Relaxed structures from a DFT study of Ag on Si's site in GeSi3 (P-4m2)

They can include metastable forms and reference structures, such as a clean host or a free molecule. Learned potentials proposed many of the starting structures, and made any amorphous part.

A periodic cell (AgGe12Si35, charge -2, atomic moments summing to 0.5 μB), relaxed in r2SCAN:
48
Lattice="-3.8855 -7.7711 -5.4926 3.8855 -7.7711 5.4926 -7.7711 3.8855 5.4926" pbc="T T T"
Si -1.947 -9.666 -2.733
Si -5.921 -5.804 -2.697
Si -1.955 -11.633 -1.431
Si -5.868 -7.729 -1.381
Si -1.894 -7.731 -1.383
Si -5.892 -3.888 -1.372
Si -1.91 -3.884 -1.363
Ge -7.784 -7.782 0.043
Ge 0.007 -7.828 0.049
Ge -3.879 -7.747 -0.017
Ge -3.894 -3.865 -0.011
Ge 0.005 -3.861 0.048
Ge -7.799 -3.843 0.053
Si -0.023 -9.809 1.401
Si -3.893 -9.699 1.382
Si -7.776 -5.814 1.419
Si -3.881 -5.807 1.396
Si 0.001 -5.846 1.41
Si -3.858 -1.932 1.405
Si 0.023 -1.878 1.389
Ag -0.011 -13.679 1.541
Si -7.762 -1.918 1.477
Si 1.902 -9.753 2.742
Si -5.827 -9.709 2.738
Si -5.816 -5.807 2.745
Si -1.919 -1.894 2.747
Si -1.964 -9.721 2.759
Si -1.942 -5.812 2.757
Si 1.916 -5.839 2.764
Si -9.649 -1.91 2.814
Si -5.793 -1.927 2.753
Si -5.818 -11.671 4.059
Si -5.841 -7.757 4.075
Si -1.949 -7.766 4.096
Si 1.937 -7.812 4.058
Si -5.831 -3.876 4.102
Si -1.938 -3.852 4.085
Si -5.832 0.012 4.104
Ge -7.795 -7.843 5.443
Ge -3.9 -7.786 5.506
Ge 0.014 -7.766 5.492
Ge -3.888 -3.887 5.505
Ge 0.001 -3.894 5.5
Si -3.924 -5.84 6.899
Si -0.03 -5.838 6.917
Si -3.912 -1.956 6.92
Si -1.968 -5.838 8.212
Ge -3.884 -3.882 10.882

A periodic cell (AgGe24Si71, charge -1), relaxed in r2SCAN:
96
Lattice="7.7711 0 -10.9852 3.8855 11.6566 -5.4926 7.7711 3.8855 10.9852" pbc="T T T"
Si 9.742 9.758 -13.748
Si 9.716 7.79 -12.399
Si 9.747 11.727 -12.424
Si 13.665 11.638 -12.332
Ge 11.651 7.769 -10.985
Ge 11.675 11.669 -10.994
Si 7.745 5.781 -9.593
Si 11.63 5.821 -9.584
Si 7.791 9.689 -9.617
Si 11.655 9.724 -9.588
Si 15.548 13.596 -9.581
Ag 7.781 1.926 -9.49
Si 5.86 9.691 -8.286
Si 9.69 5.782 -8.244
Si 9.713 9.699 -8.247
Si 13.597 9.718 -8.237
Si 9.78 1.885 -8.148
Si 5.865 11.611 -6.956
Si 9.735 3.847 -6.878
Si 9.697 7.745 -6.912
Si 5.821 7.78 -6.892
Si 13.581 7.773 -6.9
Si 9.704 11.651 -6.901
Si 13.602 11.664 -6.89
Si 5.78 3.936 -6.828
Ge 3.909 0.015 -5.512
Ge 7.773 3.885 -5.494
Ge 11.655 3.898 -5.47
Ge 3.885 7.811 -5.462
Ge 7.764 7.765 -5.491
Ge 11.636 7.767 -5.502
Ge 7.768 11.662 -5.495
Ge 11.647 11.67 -5.507
Ge 15.55 11.669 -5.489
Ge 3.856 3.922 -5.433
Si 3.886 1.95 -4.09
Si 7.771 1.951 -4.081
Si 7.764 5.824 -4.081
Si 11.657 5.841 -4.078
Si 7.763 9.72 -4.096
Si 11.624 9.73 -4.119
Si 15.529 9.721 -4.09
Si 3.91 9.791 -4.112
Si 11.678 13.604 -4.08
Si 15.562 13.623 -4.088
Si 3.854 5.856 -4.044
Si 13.593 5.83 -2.754
Si 9.699 9.719 -2.755
Si 13.561 9.738 -2.79
Si 5.823 1.937 -2.745
Si 9.72 1.949 -2.742
Si 5.818 5.822 -2.731
Si 9.709 5.83 -2.739
Si 5.83 9.728 -2.742
Si 17.453 9.714 -2.717
Si 9.737 13.591 -2.75
Si 13.624 13.605 -2.747
Si 13.53 7.805 -1.463
Si 1.898 3.846 -1.37
Si 5.806 3.876 -1.385
Si 9.727 3.894 -1.385
Si 13.63 3.886 -1.417
Si 5.819 7.779 -1.404
Si 9.686 7.784 -1.406
Si 9.717 11.655 -1.396
Si 13.599 11.658 -1.409
Ge 0.07 0.046 -0.098
Ge 15.409 7.767 -0.063
Ge 3.855 3.854 0.024
Ge 7.768 3.887 0.005
Ge 11.689 3.913 0.005
Ge 7.754 7.779 0.007
Ge 11.62 7.785 -0.013
Ge 7.804 11.621 0.048
Ge 15.55 11.636 -0.021
Ge 11.659 11.655 -0.003
Si 3.888 1.924 1.45
Si 7.745 5.838 1.407
Si 11.641 5.864 1.417
Si 7.795 9.7 1.448
Si 11.651 9.72 1.409
Si 11.661 13.602 1.398
Si 5.804 5.823 2.743
Si 9.691 5.839 2.74
Si 9.711 13.603 2.739
Si 13.525 5.97 2.792
Si 9.729 9.709 2.78
Si 13.586 9.722 2.757
Si 5.821 3.882 4.093
Si 9.722 3.898 4.086
Si 9.718 7.771 4.112
Si 9.726 11.672 4.103
Ge 7.772 3.887 5.487
Ge 7.757 7.776 5.487
Si 7.768 5.836 6.89
Si 9.713 5.814 8.231

A periodic cell (AgGe24Si71, atomic moments summing to 0.5 μB), relaxed in r2SCAN:
96
Lattice="7.7711 0 -10.9852 3.8855 11.6566 -5.4926 7.7711 3.8855 10.9852" pbc="T T T"
Si 9.684 5.818 -13.686
Si 9.73 9.731 -13.74
Si 9.71 7.778 -12.381
Si 9.739 11.711 -12.446
Si 13.644 11.657 -12.385
Ge 11.657 7.77 -10.991
Ge 11.671 11.677 -11.022
Si 11.635 5.831 -9.584
Si 7.747 5.851 -9.553
Si 7.785 9.721 -9.596
Si 11.662 9.73 -9.608
Si 15.548 13.603 -9.574
Ag 7.768 1.931 -9.419
Si 9.727 9.708 -8.254
Si 9.876 1.911 -8.245
Si 9.703 5.814 -8.237
Si 5.843 9.716 -8.248
Si 13.596 9.718 -8.245
Si 13.599 13.595 -8.241
Si 5.781 3.911 -6.869
Si 9.726 3.854 -6.916
Si 5.821 7.784 -6.881
Si 9.714 7.767 -6.9
Si 13.586 7.779 -6.896
Si 5.853 11.638 -6.898
Si 9.724 11.649 -6.905
Si 13.604 11.656 -6.891
Ge 7.769 3.868 -5.522
Ge 11.656 3.888 -5.485
Ge 3.879 7.765 -5.464
Ge 7.773 7.768 -5.495
Ge 11.651 7.77 -5.487
Ge 3.94 11.627 -5.497
Ge 7.793 11.652 -5.497
Ge 11.663 11.659 -5.494
Ge 15.545 11.653 -5.481
Si 3.88 1.946 -4.084
Si 7.771 1.945 -4.098
Si 7.773 5.816 -4.108
Si 11.663 5.833 -4.075
Si 3.908 9.709 -4.08
Si 7.777 9.715 -4.093
Si 11.645 9.721 -4.089
Si 15.532 9.709 -4.07
Si 11.705 13.603 -4.087
Si 15.561 13.607 -4.088
Si 3.863 5.822 -4.049
Si 5.83 1.935 -2.751
Si 5.833 5.818 -2.752
Si 9.709 5.822 -2.75
Si 1.934 1.931 -2.731
Si 13.603 5.821 -2.729
Si 5.843 9.709 -2.742
Si 9.708 9.717 -2.748
Si 13.582 9.722 -2.743
Si 9.788 13.597 -2.738
Si 13.631 13.601 -2.743
Si 5.828 3.881 -1.405
Si 9.714 3.883 -1.402
Si 13.627 3.893 -1.366
Si 5.829 7.765 -1.406
Si 9.686 7.775 -1.412
Si 13.556 7.772 -1.394
Si 9.727 11.657 -1.395
Si 13.599 11.661 -1.392
Si 1.916 3.839 -1.338
Ge 3.894 3.874 0.013
Ge 7.77 3.885 0.001
Ge 11.658 3.894 0.002
Ge 7.757 7.771 0.004
Ge 11.61 7.782 -0.003
Ge 15.46 7.84 0.017
Ge 7.796 11.646 0.02
Ge 11.658 11.66 0.011
Ge 15.543 11.672 -0.004
Si 3.991 1.932 1.41
Si 7.72 5.832 1.405
Si 11.545 5.843 1.399
Si 7.78 9.709 1.42
Si 11.644 9.721 1.412
Si 11.656 13.607 1.419
Si 13.428 5.935 2.729
Si 5.796 5.828 2.751
Si 9.638 5.833 2.755
Si 9.712 9.713 2.765
Si 13.572 9.732 2.765
Si 9.714 13.605 2.766
Si 5.831 3.887 4.097
Si 9.711 3.891 4.093
Si 9.702 7.775 4.106
Si 9.719 11.66 4.109
Ge 7.772 3.887 5.506
Ge 11.671 3.909 5.47
Ge 7.756 7.774 5.498
Ge 11.626 7.785 5.533
Si 7.769 5.837 6.906

A periodic cell (AgGe24Si71, charge -1), relaxed in r2SCAN:
96
Lattice="7.7711 0 -10.9852 3.8855 11.6566 -5.4926 7.7711 3.8855 10.9852" pbc="T T T"
Si 9.732 9.764 -13.735
Si 9.715 7.797 -12.396
Si 9.715 11.718 -12.398
Si 13.656 11.626 -12.316
Ge 11.649 7.77 -10.982
Ge 7.78 11.65 -10.983
Ge 11.659 11.664 -10.984
Si 7.743 5.76 -9.606
Si 11.629 5.817 -9.583
Si 7.777 9.69 -9.604
Si 11.652 9.716 -9.582
Si 15.548 13.6 -9.573
Ag 7.775 1.949 -9.497
Si 5.852 9.691 -8.273
Si 9.776 1.841 -8.169
Si 5.822 5.827 -8.229
Si 9.682 5.777 -8.249
Si 9.707 9.697 -8.242
Si 13.596 9.719 -8.232
Si 5.884 11.632 -6.962
Si 9.71 3.823 -6.909
Si 9.693 7.737 -6.913
Si 5.824 7.778 -6.899
Si 13.582 7.772 -6.896
Si 9.711 11.652 -6.908
Si 13.606 11.665 -6.894
Si 5.776 3.923 -6.836
Ge 7.766 3.881 -5.497
Ge 11.642 3.884 -5.491
Ge 3.895 7.807 -5.473
Ge 7.764 7.764 -5.49
Ge 11.633 7.768 -5.502
Ge 7.78 11.657 -5.495
Ge 11.65 11.675 -5.513
Ge 15.552 11.674 -5.489
Ge 3.863 3.926 -5.444
Si 7.769 1.946 -4.08
Si 3.884 1.952 -4.095
Si 7.766 5.817 -4.084
Si 11.647 5.827 -4.095
Si 3.864 5.869 -4.058
Si 7.767 9.712 -4.092
Si 11.625 9.731 -4.125
Si 15.534 9.725 -4.091
Si 3.91 9.794 -4.097
Si 11.681 13.6 -4.086
Si 15.561 13.621 -4.089
Si 13.587 5.847 -2.763
Si 13.56 9.756 -2.795
Si 9.737 13.596 -2.753
Si 5.818 1.945 -2.745
Si 9.717 1.955 -2.738
Si 5.82 5.824 -2.733
Si 9.71 5.834 -2.74
Si 5.838 9.723 -2.73
Si 9.705 9.721 -2.747
Si 17.469 9.732 -2.73
Si 13.621 13.616 -2.744
Si 13.533 7.823 -1.474
Si 1.905 3.883 -1.399
Si 5.804 3.877 -1.386
Si 9.726 3.896 -1.386
Si 13.632 3.92 -1.395
Si 5.822 7.77 -1.4
Si 9.698 7.779 -1.4
Si 9.712 11.659 -1.397
Si 13.596 11.665 -1.408
Ge 0.101 0.034 -0.096
Ge 15.43 7.74 -0.102
Ge 3.849 3.86 0.02
Ge 7.765 3.89 0.007
Ge 11.684 3.922 0.018
Ge 7.76 7.774 0.012
Ge 11.639 7.778 -0.002
Ge 15.546 11.621 -0.011
Ge 11.655 11.659 0.001
Ge 7.805 11.624 0.06
Si 3.891 1.918 1.438
Si 7.745 5.829 1.413
Si 11.648 5.86 1.437
Si 7.793 9.692 1.448
Si 11.655 9.717 1.408
Si 11.657 13.605 1.401
Si 5.8 5.828 2.746
Si 9.69 5.846 2.745
Si 13.538 5.929 2.811
Si 9.73 9.716 2.778
Si 9.718 13.626 2.756
Si 5.818 3.881 4.088
Si 9.719 3.902 4.09
Si 9.717 7.776 4.11
Si 9.728 11.678 4.099
Ge 7.767 3.892 5.487
Ge 7.759 7.782 5.49
Si 7.768 5.836 6.89
Si 9.718 5.835 8.226

A periodic cell (AgGe24Si71, charge +1, atomic moments summing to 1 μB), relaxed in r2SCAN:
96
Lattice="7.7711 0 -10.9852 3.8855 11.6566 -5.4926 7.7711 3.8855 10.9852" pbc="T T T"
Si 9.718 7.773 -12.377
Si 9.71 11.66 -12.38
Si 13.61 11.653 -12.371
Ge 11.659 7.776 -10.98
Ge 11.657 11.665 -10.987
Si 11.647 5.832 -9.58
Si 7.776 9.697 -9.568
Si 11.657 9.72 -9.584
Si 15.53 13.597 -9.58
Ag 7.78 1.917 -9.491
Si 7.766 5.81 -9.545
Si 9.854 1.953 -8.169
Si 9.719 5.826 -8.224
Si 9.72 9.719 -8.234
Si 13.595 9.716 -8.234
Si 5.815 3.901 -6.87
Si 9.729 3.894 -6.87
Si 5.831 7.775 -6.886
Si 9.71 7.776 -6.894
Si 13.591 7.774 -6.894
Si 5.857 11.657 -6.915
Si 9.716 11.661 -6.893
Si 13.597 11.656 -6.893
Ge 7.772 3.882 -5.489
Ge 11.674 3.896 -5.467
Ge 7.773 7.769 -5.487
Ge 11.651 7.777 -5.491
Ge 7.778 11.657 -5.487
Ge 11.66 11.66 -5.49
Ge 15.535 11.657 -5.486
Si 3.893 1.945 -4.088
Si 7.769 1.943 -4.087
Si 3.887 5.848 -4.069
Si 7.772 5.826 -4.088
Si 11.651 5.844 -4.08
Si 3.886 9.733 -4.073
Si 7.772 9.714 -4.09
Si 11.646 9.715 -4.09
Si 15.536 9.707 -4.086
Si 11.683 13.598 -4.088
Si 15.545 13.6 -4.087
Si 13.597 5.833 -2.751
Si 13.592 9.723 -2.752
Si 5.83 1.947 -2.741
Si 9.707 1.944 -2.74
Si 5.834 5.833 -2.739
Si 9.71 5.832 -2.738
Si 5.835 9.724 -2.745
Si 9.709 9.718 -2.744
Si 17.475 9.729 -2.746
Si 9.754 13.6 -2.739
Si 13.614 13.598 -2.737
Si 17.48 13.608 -2.743
Si 1.964 3.877 -1.402
Si 5.829 3.888 -1.399
Si 9.709 3.887 -1.401
Si 13.572 3.888 -1.417
Si 5.825 7.778 -1.401
Si 9.7 7.778 -1.402
Si 13.567 7.767 -1.403
Si 9.714 11.658 -1.4
Si 13.591 11.65 -1.392
Ge 15.531 7.836 -0.067
Ge 3.895 3.888 0.011
Ge 7.771 3.885 0.005
Ge 11.646 3.888 0.006
Ge 7.762 7.774 0.005
Ge 11.632 7.775 0.008
Ge 7.787 11.648 0.019
Ge 15.539 11.642 -0.004
Ge 11.65 11.657 0.01
Ge 15.529 15.532 0.011
Si 3.937 1.943 1.405
Si 7.74 5.829 1.402
Si 11.605 5.832 1.406
Si 7.77 9.705 1.419
Si 11.647 9.716 1.411
Si 11.649 13.606 1.406
Si 9.703 13.591 2.741
Si 13.594 13.588 2.741
Si 5.811 5.832 2.753
Si 9.668 5.83 2.752
Si 13.467 5.855 2.803
Si 9.712 9.715 2.76
Si 13.581 9.716 2.759
Si 5.825 3.887 4.09
Si 9.711 3.887 4.091
Si 9.709 7.771 4.096
Si 9.706 11.661 4.099
Ge 11.658 15.484 5.398
Ge 7.767 3.888 5.494
Ge 7.763 7.77 5.493
Ge 11.639 7.787 5.515
Ge 11.652 11.671 5.49
Si 7.77 5.83 6.895
Si 9.714 5.83 8.23

A periodic cell (AgGe24Si71, atomic moments summing to 0.5 μB), relaxed in r2SCAN:
96
Lattice="7.7711 0 -10.9852 3.8855 11.6566 -5.4926 7.7711 3.8855 10.9852" pbc="T T T"
Si 9.708 5.832 -13.715
Si 9.714 9.722 -13.719
Si 9.71 7.779 -12.376
Si 9.69 11.685 -12.406
Si 13.631 11.667 -12.398
Ge 7.766 7.785 -10.974
Ge 11.66 7.772 -10.989
Ge 11.657 11.676 -11.023
Si 11.635 5.828 -9.586
Si 7.755 5.851 -9.561
Si 7.763 9.727 -9.562
Si 11.659 9.727 -9.608
Si 15.541 13.603 -9.576
Ag 7.769 1.949 -9.409
Si 9.901 1.908 -8.276
Si 9.704 5.819 -8.238
Si 5.824 9.721 -8.218
Si 9.725 9.712 -8.249
Si 13.594 9.722 -8.244
Si 9.727 3.849 -6.935
Si 5.806 3.871 -6.914
Si 5.823 7.777 -6.884
Si 9.719 7.766 -6.901
Si 13.588 7.777 -6.897
Si 5.844 11.676 -6.87
Si 9.733 11.65 -6.906
Si 13.604 11.658 -6.896
Ge 3.878 0.001 -5.48
Ge 3.88 3.883 -5.484
Ge 7.774 3.86 -5.532
Ge 11.655 3.885 -5.492
Ge 3.886 7.762 -5.48
Ge 7.777 7.768 -5.496
Ge 11.653 7.775 -5.484
Ge 3.906 11.598 -5.479
Ge 7.805 11.655 -5.493
Ge 11.667 11.662 -5.492
Ge 15.541 11.659 -5.481
Si 3.88 1.944 -4.077
Si 7.769 1.939 -4.102
Si 3.878 5.827 -4.072
Si 7.777 5.806 -4.118
Si 11.661 5.829 -4.085
Si 3.897 9.699 -4.054
Si 7.779 9.71 -4.094
Si 11.655 9.718 -4.087
Si 15.535 9.715 -4.073
Si 11.718 13.6 -4.089
Si 15.558 13.605 -4.087
Si 5.839 5.824 -2.757
Si 9.71 5.825 -2.754
Si 5.83 1.942 -2.749
Si 9.707 1.943 -2.75
Si 1.935 1.954 -2.732
Si 13.6 5.838 -2.728
Si 5.851 9.71 -2.734
Si 9.714 9.721 -2.743
Si 13.589 9.727 -2.733
Si 9.803 13.604 -2.739
Si 13.634 13.608 -2.733
Si 1.939 3.887 -1.375
Si 5.834 3.884 -1.411
Si 9.704 3.883 -1.409
Si 13.597 3.911 -1.361
Si 5.835 7.762 -1.406
Si 9.698 7.772 -1.413
Si 13.579 7.781 -1.385
Si 9.721 11.663 -1.397
Si 13.595 11.666 -1.388
Ge 3.9 3.884 0.003
Ge 7.768 3.888 0.005
Ge 11.633 3.896 0.011
Ge 7.765 7.767 0.008
Ge 11.625 7.776 0.003
Ge 15.52 7.828 -0.002
Ge 7.785 11.649 0.02
Ge 11.653 11.666 0.02
Si 4.02 1.939 1.396
Si 7.714 5.825 1.41
Si 11.52 5.838 1.406
Si 7.775 9.704 1.416
Si 11.644 9.717 1.411
Si 11.649 13.611 1.425
Si 13.411 5.836 2.717
Si 5.788 5.831 2.752
Si 9.623 5.835 2.764
Si 9.709 9.718 2.764
Si 13.582 9.717 2.759
Si 9.708 13.615 2.772
Si 5.83 3.887 4.093
Si 9.705 3.892 4.103
Si 9.703 7.775 4.105
Si 9.714 11.664 4.105
Ge 7.764 3.894 5.509
Ge 7.757 7.782 5.501
Si 7.766 5.838 6.905

A periodic cell (AgGe24Si71, charge +2, atomic moments summing to 0.5 μB), relaxed in r2SCAN:
96
Lattice="7.7711 0 -10.9852 3.8855 11.6566 -5.4926 7.7711 3.8855 10.9852" pbc="T T T"
Si 9.717 7.779 -12.375
Si 13.587 11.644 -12.381
Si 9.703 11.657 -12.369
Ge 11.66 7.775 -10.981
Ge 11.65 11.665 -10.973
Si 11.655 5.834 -9.58
Si 7.775 9.705 -9.563
Si 11.658 9.713 -9.581
Si 15.536 13.605 -9.569
Ag 7.749 1.945 -9.493
Si 7.76 5.831 -9.534
Si 9.871 1.934 -8.19
Si 9.724 5.835 -8.231
Si 9.721 9.711 -8.234
Si 13.595 9.721 -8.231
Si 5.813 3.915 -6.866
Si 9.698 3.891 -6.898
Si 5.831 7.782 -6.879
Si 9.715 7.773 -6.888
Si 13.591 7.776 -6.893
Si 5.873 11.664 -6.909
Si 9.732 11.651 -6.895
Si 13.602 11.658 -6.889
Ge 7.767 3.88 -5.481
Ge 11.667 3.88 -5.483
Ge 3.883 7.781 -5.49
Ge 7.777 7.767 -5.487
Ge 11.656 7.775 -5.487
Ge 7.8 11.64 -5.489
Ge 11.668 11.658 -5.483
Ge 15.539 11.663 -5.483
Si 3.891 1.949 -4.079
Si 7.774 1.943 -4.078
Si 3.888 5.847 -4.064
Si 7.776 5.826 -4.087
Si 11.643 5.832 -4.092
Si 7.782 9.705 -4.086
Si 11.655 9.709 -4.083
Si 15.538 9.715 -4.08
Si 11.675 13.599 -4.092
Si 15.538 13.599 -4.08
Si 3.892 9.723 -4.049
Si 13.598 5.833 -2.755
Si 5.833 1.943 -2.736
Si 9.714 1.947 -2.732
Si 5.837 5.831 -2.74
Si 9.714 5.831 -2.737
Si 5.85 9.706 -2.736
Si 9.718 9.715 -2.737
Si 13.6 9.729 -2.738
Si 17.477 9.733 -2.741
Si 9.75 13.604 -2.733
Si 13.603 13.607 -2.733
Si 17.474 13.612 -2.737
Si 1.975 3.88 -1.406
Si 5.839 3.887 -1.403
Si 9.711 3.89 -1.398
Si 13.579 3.916 -1.387
Si 5.831 7.766 -1.393
Si 9.701 7.774 -1.4
Si 13.564 7.76 -1.397
Si 9.711 11.66 -1.404
Si 13.589 11.66 -1.391
Ge 15.548 7.873 -0.072
Ge 3.906 3.898 0.008
Ge 7.774 3.891 0.01
Ge 11.645 3.889 0.021
Ge 7.768 7.775 0.012
Ge 11.633 7.784 0.015
Ge 7.786 11.665 0.016
Ge 11.648 11.665 0.012
Ge 15.538 11.652 -0.003
Ge 15.523 15.537 0.021
Si 3.943 1.937 1.377
Si 7.748 5.83 1.408
Si 11.598 5.838 1.405
Si 7.761 9.712 1.412
Si 11.639 9.726 1.412
Si 11.65 13.609 1.412
Si 13.596 13.589 2.747
Si 5.817 5.836 2.756
Si 9.672 5.838 2.767
Si 13.444 5.854 2.831
Si 9.704 9.726 2.757
Si 13.573 9.725 2.762
Si 9.719 13.607 2.764
Si 5.825 3.891 4.088
Si 9.707 3.891 4.098
Si 9.702 7.782 4.099
Si 9.708 11.666 4.104
Ge 11.695 15.463 5.423
Ge 7.765 3.89 5.503
Ge 7.758 7.781 5.497
Ge 11.635 7.786 5.514
Si 7.768 5.836 6.892
Si 9.71 5.832 8.231

A periodic cell (AgGe12Si35, charge +2, net moment 1 μB), relaxed in HSE06:
48
Lattice="-3.8855 -7.7711 -5.4926 3.8855 -7.7711 5.4926 -7.7711 3.8855 5.4926" pbc="T T T"
Si -6.022 -5.832 -2.716
Si -1.969 -11.665 -1.402
Si -5.818 -7.788 -1.419
Si -1.948 -7.797 -1.398
Si -5.806 -3.877 -1.42
Si -1.959 -3.875 -1.401
Ge -3.889 -7.757 -0.008
Ge -7.747 -3.908 -0.002
Ge -3.887 -3.901 -0.001
Si -3.897 -9.703 1.383
Si -7.741 -5.846 1.392
Si -3.879 -5.835 1.4
Si -0.001 -5.834 1.42
Si -7.671 -1.943 1.374
Si -3.862 -1.95 1.382
Ag 0.001 -13.591 1.492
Si -0.019 -9.704 1.481
Si 0.013 -1.958 1.454
Si -5.835 -9.707 2.729
Si -9.675 -5.821 2.732
Si -5.817 -5.824 2.745
Si -1.943 -5.824 2.744
Si -1.949 -1.953 2.742
Si -1.985 -9.697 2.755
Si 1.951 -9.718 2.757
Si -9.52 -1.955 2.776
Si -5.769 -1.953 2.753
Si -5.792 -11.634 4.085
Si -5.788 -7.785 4.091
Si -1.952 -7.757 4.087
Si 1.909 -7.749 4.1
Si -5.811 -3.896 4.089
Si -1.952 -3.888 4.083
Si -5.812 -0.002 4.077
Ge -7.767 -7.614 5.404
Ge -7.763 3.757 5.41
Ge -3.869 -7.762 5.507
Ge -0.026 -7.782 5.493
Ge -7.76 -3.886 5.465
Ge -3.881 -3.888 5.494
Ge -0.024 -3.866 5.486
Ge -7.759 -0.016 5.456
Ge -3.882 -0.005 5.487
Si -3.91 -5.82 6.891
Si -0.09 -5.818 6.856
Si -3.883 -1.951 6.881
Si -1.996 -5.833 8.247
Si -5.814 -1.939 8.225

A periodic cell (AgGe12Si35, charge +1, net moment 2 μB), relaxed in HSE06:
48
Lattice="-3.8855 -7.7711 -5.4926 3.8855 -7.7711 5.4926 -7.7711 3.8855 5.4926" pbc="T T T"
Si -5.965 -5.833 -2.665
Si -1.976 -11.655 -1.436
Si -5.837 -7.786 -1.378
Si -1.936 -7.791 -1.375
Si -5.836 -3.875 -1.381
Si -1.946 -3.86 -1.373
Ge -3.885 -7.762 0.004
Ge -7.773 -3.879 0.02
Ge -3.889 -3.879 0.007
Si -0.011 -9.772 1.44
Si -3.88 -9.713 1.384
Si -7.758 -5.832 1.395
Si -3.872 -5.823 1.395
Si -0.006 -5.831 1.401
Si -7.734 -1.931 1.409
Si -3.871 -1.943 1.406
Si 0.009 -1.884 1.433
Ag -0.001 -13.599 1.475
Si -5.824 -9.713 2.717
Si -9.692 -5.802 2.735
Si -5.814 -5.812 2.726
Si -1.939 -5.827 2.747
Si -1.961 -9.719 2.755
Si -9.581 -1.94 2.832
Si -5.8 -1.942 2.755
Si -1.941 -1.935 2.753
Si -5.785 -11.655 4.052
Si -5.784 -7.772 4.054
Si -1.938 -7.771 4.087
Si 1.904 -7.774 4.062
Si -5.818 -3.893 4.087
Si -1.937 -3.885 4.084
Si -5.82 0.006 4.088
Ge -7.765 -7.706 5.354
Ge -3.875 -7.775 5.493
Ge -0.005 -7.786 5.495
Ge -7.756 -3.914 5.49
Ge -3.879 -3.889 5.485
Ge -0.004 -3.882 5.491
Ge -7.761 0.027 5.487
Ge -3.893 -0.012 5.511
Si -3.897 -5.831 6.877
Si -0.031 -5.833 6.873
Si -3.892 -1.961 6.89
Si -5.824 -5.853 8.225
Si -1.963 -5.846 8.217
Si -5.834 -1.945 8.218
Ge -3.877 -3.947 10.844

A periodic cell (AgGe12Si35, net moment 1 μB), relaxed in HSE06:
48
Lattice="-3.8855 -7.7711 -5.4926 3.8855 -7.7711 5.4926 -7.7711 3.8855 5.4926" pbc="T T T"
Si -5.991 -5.819 -2.754
Si -1.982 -11.643 -1.432
Si -5.842 -7.747 -1.412
Si -1.886 -7.745 -1.377
Si -5.843 -3.891 -1.408
Si -1.908 -3.897 -1.382
Ge -7.766 -7.761 0.017
Ge -3.873 -7.744 -0.033
Ge -7.757 -3.865 0.025
Ge -3.878 -3.888 -0.021
Si -0.014 -9.776 1.446
Si -3.889 -9.692 1.366
Si -7.754 -5.819 1.408
Si -3.881 -5.824 1.392
Si 0 -5.822 1.408
Si -7.674 -1.927 1.439
Si -3.843 -1.942 1.384
Si 0.032 -1.861 1.44
Ag 0.021 -13.591 1.567
Si -5.82 -9.702 2.723
Si -1.974 -9.715 2.747
Si -5.812 -5.816 2.749
Si -1.943 -5.821 2.744
Si -1.926 -1.919 2.744
Si 1.931 -9.747 2.759
Si -9.681 -5.777 2.761
Si -9.554 -1.941 2.772
Si -5.751 -1.936 2.753
Si -5.802 -11.631 4.083
Si -5.809 -7.778 4.087
Si -1.953 -7.767 4.086
Si 1.898 -7.766 4.067
Si -5.811 -3.883 4.097
Si -1.944 -3.873 4.077
Si -5.815 0.012 4.098
Ge -7.803 -7.759 5.4
Ge -3.879 -7.777 5.512
Ge -0.021 -7.764 5.497
Ge -7.744 -3.917 5.515
Ge -3.878 -3.882 5.498
Ge -0.019 -3.876 5.488
Ge -7.753 0.045 5.504
Si -3.924 -5.825 6.893
Si -0.1 -5.814 6.891
Si -3.889 -1.942 6.893
Si -2.007 -5.825 8.244
Si -5.835 -1.933 8.224
Ge -3.903 -3.879 10.884

A periodic cell (AgGe12Si35, charge -1), relaxed in HSE06:
48
Lattice="-3.8855 -7.7711 -5.4926 3.8855 -7.7711 5.4926 -7.7711 3.8855 5.4926" pbc="T T T"
Si -5.927 -5.812 -2.696
Si -1.984 -11.626 -1.451
Si -5.873 -7.728 -1.365
Si -1.89 -7.725 -1.358
Si -5.889 -3.899 -1.359
Si -1.912 -3.88 -1.35
Ge -3.883 -11.662 0.017
Ge 0.017 -7.831 0.05
Ge -3.881 -7.741 -0.016
Ge -3.896 -3.856 -0.008
Ge 0.006 -3.792 0.044
Ge -7.782 -7.774 0.051
Ge -7.788 -3.824 0.064
Si -0.02 -9.844 1.426
Si -3.875 -9.693 1.375
Si -7.77 -5.804 1.415
Si -3.87 -5.802 1.39
Si -0.009 -5.814 1.395
Si -3.845 -1.931 1.417
Si 0.028 -1.778 1.424
Ag 0.005 -13.595 1.534
Si -7.737 -1.902 1.487
Si 1.917 -9.76 2.749
Si -5.812 -9.702 2.718
Si -5.807 -5.795 2.732
Si 1.91 -5.823 2.74
Si -1.963 -9.737 2.77
Si -9.697 -5.75 2.768
Si -1.939 -5.814 2.759
Si -9.622 -1.913 2.818
Si -5.778 -1.922 2.764
Si -1.915 -1.885 2.765
Si -5.782 -11.653 4.047
Si 1.906 -7.785 4.049
Si -5.801 -7.756 4.054
Si -1.933 -7.771 4.098
Si -5.824 -3.877 4.105
Si -1.927 -3.856 4.089
Si -5.827 0.022 4.115
Ge -7.787 -7.829 5.348
Ge -3.884 -7.78 5.507
Ge 0.008 -7.763 5.512
Ge -3.879 -3.879 5.498
Si -3.925 -5.829 6.892
Si -0.039 -5.829 6.928
Si -3.906 -1.953 6.917
Si -1.983 -5.841 8.214
Ge -3.876 -3.804 10.822
